Relaxed structures: P42/mnm TaO2(110) on C2/c LaNbO4(010)

4 cells of TaO2(110) on 3 of LaNbO4(010), with [1-11] along [102]; the film is strained by +4.9% and +3.0% in the plane and −2.2% along its normal. The learned potential PET-MAD placed the film on the substrate, for up to three pairs of terminations. DFT then relaxed up to 6 Å on each side of the interface, with the rest of the substrate held and the rest of the film rigid, and the same atoms of each slab alone.

The interface (24 La, 24 Nb, 160 O and 32 Ta atoms), relaxed in r2SCAN+rVV10:
240
Lattice="5.6009 5.5417 0 -9.977 5.5417 0 0 0 50.4" pbc="T T F"
O -5.12 4.471 7.497
O 0.072 4.471 7.497
O -7.044 6.632 7.496
O -1.852 6.632 7.496
O 3.341 6.632 7.496
O -4.712 10.012 7.497
La -3.693 2.777 8.378
La 1.5 2.777 8.378
La -3.284 8.318 8.378
Nb -6.085 5.549 8.605
Nb -0.892 5.549 8.605
Nb 4.3 5.549 8.605
O -0.052 1.27 9.4
O -7.325 4.278 9.399
O -2.132 4.278 9.399
O 3.06 4.278 9.399
O -4.836 6.812 9.4
O 0.356 6.812 9.4
O -4.649 4.208 10.21
O 0.544 4.208 10.21
O -7.513 6.88 10.21
O -2.321 6.88 10.21
O 2.872 6.88 10.21
O -4.241 9.75 10.21
Nb -8.679 5.544 10.969
Nb -3.486 5.544 10.969
Nb 1.706 5.544 10.969
La -1.093 2.775 11.297
La -5.877 8.316 11.297
La -0.684 8.316 11.297
O 0.113 0.822 12.138
O -7.498 4.721 12.139
O -2.306 4.721 12.139
O 2.887 4.721 12.139
O -4.671 6.364 12.138
O 0.521 6.364 12.138
O -2.514 1.942 13.178
O -4.867 3.599 13.178
O 0.325 3.599 13.178
O -7.298 7.484 13.178
O -2.105 7.484 13.178
O -4.459 9.141 13.178
La -6.082 5.542 14.044
La -0.89 5.542 14.044
La 4.303 5.542 14.044
Nb -3.69 2.771 14.345
Nb 1.502 2.771 14.345
Nb -3.282 8.312 14.345
O 0.368 1.461 15.162
O -2.556 4.08 15.162
O 2.637 4.08 15.162
O -4.417 7.003 15.162
O 0.776 7.003 15.162
O -2.147 9.622 15.162
O -2.229 1.461 15.903
O -5.152 4.08 15.903
O 0.041 4.08 15.903
O -7.013 7.003 15.903
O -1.82 7.003 15.903
O -4.744 9.622 15.903
Nb -1.094 2.771 16.72
Nb -5.878 8.312 16.72
Nb -0.686 8.312 16.72
La -8.679 5.542 17.02
La -3.486 5.542 17.02
La 1.706 5.542 17.02
O 0.083 1.942 17.886
O -2.271 3.599 17.886
O 2.922 3.599 17.886
O -4.702 7.484 17.886
O 0.491 7.484 17.886
O -1.863 9.141 17.886
O -4.906 4.713 18.912
O 0.287 4.713 18.912
O -7.259 6.37 18.912
O -2.067 6.37 18.912
O 3.126 6.37 18.912
O -4.497 10.255 18.912
La -3.69 2.771 19.778
La 1.502 2.771 19.778
La -3.282 8.312 19.778
Nb -6.082 5.542 20.078
Nb -0.89 5.542 20.078
Nb 4.303 5.542 20.078
O -0.164 1.31 20.895
O -7.217 4.232 20.895
O -2.025 4.232 20.895
O 3.168 4.232 20.895
O -4.948 6.851 20.895
O 0.245 6.851 20.895
O -4.621 4.232 21.636
O 0.572 4.232 21.636
O -7.544 6.851 21.636
O -2.352 6.851 21.636
O 2.841 6.851 21.636
O -4.213 9.774 21.636
Nb -8.679 5.542 22.453
Nb -3.486 5.542 22.453
Nb 1.706 5.542 22.453
La -1.094 2.771 22.754
La -5.878 8.312 22.754
La -0.686 8.312 22.754
O 0.121 0.829 23.62
O -7.502 4.713 23.62
O -2.309 4.713 23.62
O 2.883 4.713 23.62
O -4.663 6.37 23.62
O 0.53 6.37 23.62
O 0.392 3.662 24.516
O -7.343 7.425 24.599
O -2.078 7.525 24.561
O -2.403 2.1 24.819
O -4.85 3.55 24.893
O -4.627 8.93 25.026
La -6.081 5.521 25.504
La -0.881 5.543 25.484
La 4.241 5.601 25.578
Nb 1.521 2.859 25.726
Nb -3.304 7.938 25.892
Nb -3.617 2.773 26.055
O -3.943 6.176 26.176
O 2.818 3.976 26.529
O 1.011 6.783 26.533
O 0.273 1.647 26.617
O -2.196 9.501 26.71
O -2.36 4.053 26.981
O 0.304 4.108 27.188
O -1.731 7.034 27.184
O -6.867 7.085 27.352
O -2.289 1.657 27.659
O -5.115 10.287 27.747
O -5.08 3.774 27.779
O -4.229 7.871 27.993
Nb -0.849 2.833 28.1
Nb -1.137 8.597 28.221
Nb -5.989 8.658 28.152
La -8.645 5.711 28.268
La -3.269 5.685 28.549
La 1.275 5.908 28.742
O 2.468 3.875 29.165
O 0.115 1.788 29.48
O -0.861 4.215 29.536
O -1.265 7.099 29.636
O -2.18 9.531 29.611
O -5.732 8.269 30.206
O -3.871 2.703 30.334
O -4.984 5.613 30.275
O 2.975 5.902 30.386
Ta 3.144 4.127 31.107
Ta 0.614 1.314 31.351
Ta -4.655 4.077 31.385
O -2.564 5.072 31.401
Ta -2.733 9.981 31.407
O -4.707 10.549 31.363
O 1.325 3.425 31.457
Ta -0.604 4.36 31.5
O 0.468 6.142 31.538
Ta -1.53 6.848 31.542
O -7.312 6.277 31.557
O -3.477 7.753 31.622
O -0.781 8.9 31.669
O -1.354 2.332 31.751
Ta -5.31 7.039 31.822
Ta 2.517 7.083 31.943
O -6.155 8.58 32.714
O 2.873 5.348 32.786
O -3.879 3.084 32.92
O -4.859 5.422 32.877
O 0.624 1.492 33.357
O -2.653 9.782 33.415
O -0.541 4.292 33.545
O -1.529 6.985 33.589
Ta 2.797 5.774 34.75
Ta -5.961 8.243 34.717
Ta -3.749 2.62 34.828
Ta 0.221 2.777 34.811
O 4.824 4.804 34.825
Ta -8.967 5.616 34.815
Ta -4.999 5.875 34.798
O -7.007 6.395 34.848
Ta -2.023 8.575 34.838
O -1.715 2.141 34.916
O -5.793 3.642 34.896
O 1.985 3.664 34.852
O -2.97 4.859 34.934
Ta -1.192 5.546 34.945
O 0.809 6.371 34.912
O -3.898 7.665 34.882
O 0.634 1.487 36.253
O -0.46 4.258 36.253
O -1.554 7.029 36.253
O -2.648 9.8 36.253
O -3.804 2.874 36.846
O -4.898 5.645 36.846
O 2.891 5.645 36.846
O -5.992 8.416 36.846
Ta -4.354 4.257 38.214
Ta 3.434 4.257 38.214
Ta -5.449 7.028 38.214
Ta 2.34 7.028 38.214
Ta 0.631 1.489 38.286
O -1.351 2.29 38.305
O 1.518 3.455 38.291
Ta -0.463 4.26 38.286
O -2.446 5.061 38.305
O -7.364 6.226 38.291
O 0.424 6.226 38.291
Ta -1.557 7.031 38.286
O -3.539 7.832 38.305
O -0.67 8.996 38.291
Ta -2.651 9.802 38.286
O -4.634 10.603 38.305
O -3.824 2.867 39.666
O -4.918 5.638 39.666
O 2.871 5.638 39.666
O -6.012 8.409 39.666
O 0.645 1.491 40.348
O -0.449 4.262 40.348
O -1.544 7.033 40.348
O -2.638 9.803 40.348
Ta -3.786 2.873 41.527
Ta -4.88 5.644 41.527
Ta 2.909 5.644 41.527
Ta -5.974 8.415 41.527
Ta 0.116 2.886 41.802
Ta -8.766 5.657 41.802
Ta -0.978 5.657 41.802
Ta -2.072 8.428 41.802
O -1.895 2.043 41.875
O -5.688 3.708 41.876
O 2.101 3.708 41.876
O -2.989 4.814 41.875
O 4.8 4.814 41.875
O -6.782 6.479 41.876
O 1.007 6.479 41.876
O -4.083 7.585 41.875
O 0.649 1.494 42.991
O -0.445 4.265 42.991
O -1.539 7.036 42.991
O -2.633 9.807 42.991

The strained slab of P42/mnm TaO2(110) alone (64 O and 32 Ta atoms), relaxed in r2SCAN+rVV10:
96
Lattice="5.6009 5.5417 0 -9.977 5.5417 0 0 0 25.92" pbc="T T F"
O -3.7 2.771 6.534
O 2.998 5.585 6.531
O -4.818 5.652 6.701
O -5.841 8.264 6.697
O -1.161 2.237 7.622
O 1.614 3.401 7.649
Ta 3.851 4.279 7.645
Ta -4.002 4.3 7.652
O 0.356 6.086 7.742
Ta 2.136 6.821 7.701
O -0.584 8.893 7.654
O -4.326 10.575 7.72
O -2.198 5.03 7.756
O -3.469 7.738 7.932
O -7.322 6.122 7.994
Ta 0.694 1.657 8.159
Ta -0.265 3.961 8.152
Ta -5.548 6.874 8.175
Ta -1.542 7.164 8.178
Ta -2.447 9.512 8.189
O -3.696 2.727 9.111
O 2.986 5.617 9.102
O -4.741 5.292 9.212
O -5.987 8.595 9.205
O 0.754 1.116 9.998
O -0.488 4.395 10.008
O -1.395 6.682 10.013
O -2.657 9.922 10.029
Ta 0.254 2.795 10.977
Ta -1.921 8.344 11.026
O -1.659 2.034 11.114
O 2.057 3.589 11.143
Ta -3.709 2.551 11.175
O -5.733 3.538 11.163
Ta -4.986 5.725 11.163
Ta 2.846 5.705 11.169
O -3.84 7.559 11.16
Ta -5.922 8.101 11.162
O -2.988 4.677 11.315
O 0.915 6.313 11.29
O -5.166 10.233 11.32
O -6.94 6.291 11.373
Ta -9.015 5.433 11.52
Ta -1.255 5.407 11.516
O 0.724 1.393 12.622
O -0.37 4.164 12.622
O -1.464 6.935 12.622
O -2.558 9.706 12.622
O -3.714 2.78 13.215
O -4.808 5.551 13.215
O 2.981 5.551 13.215
O -5.902 8.322 13.215
Ta -4.264 4.163 14.583
Ta 3.525 4.163 14.583
Ta -5.358 6.934 14.583
Ta 2.431 6.934 14.583
Ta 0.722 1.395 14.655
O -1.261 2.196 14.674
O 1.609 3.361 14.66
Ta -0.372 4.166 14.655
O -2.355 4.967 14.674
O -7.274 6.131 14.66
O 0.515 6.131 14.66
Ta -1.466 6.937 14.655
O -3.449 7.738 14.674
O -0.579 8.902 14.66
Ta -2.56 9.708 14.655
O -4.543 10.508 14.674
O -3.733 2.773 16.035
O -4.827 5.544 16.035
O 2.962 5.544 16.035
O -5.921 8.315 16.035
O 0.735 1.397 16.717
O -0.359 4.168 16.717
O -1.453 6.939 16.717
O -2.547 9.709 16.717
Ta -3.696 2.779 17.896
Ta -4.79 5.55 17.896
Ta 2.999 5.55 17.896
Ta -5.884 8.321 17.896
O -1.805 1.949 18.244
Ta 0.207 2.792 18.171
O -5.598 3.614 18.245
O 2.191 3.614 18.245
O -2.899 4.72 18.244
Ta -8.676 5.563 18.171
Ta -0.887 5.563 18.171
O -6.692 6.385 18.245
O 1.097 6.385 18.245
O -3.993 7.49 18.244
Ta -1.981 8.334 18.171
O -5.087 10.261 18.244
O 0.74 1.4 19.36
O -0.354 4.171 19.36
O -1.448 6.942 19.36
O -2.542 9.713 19.36
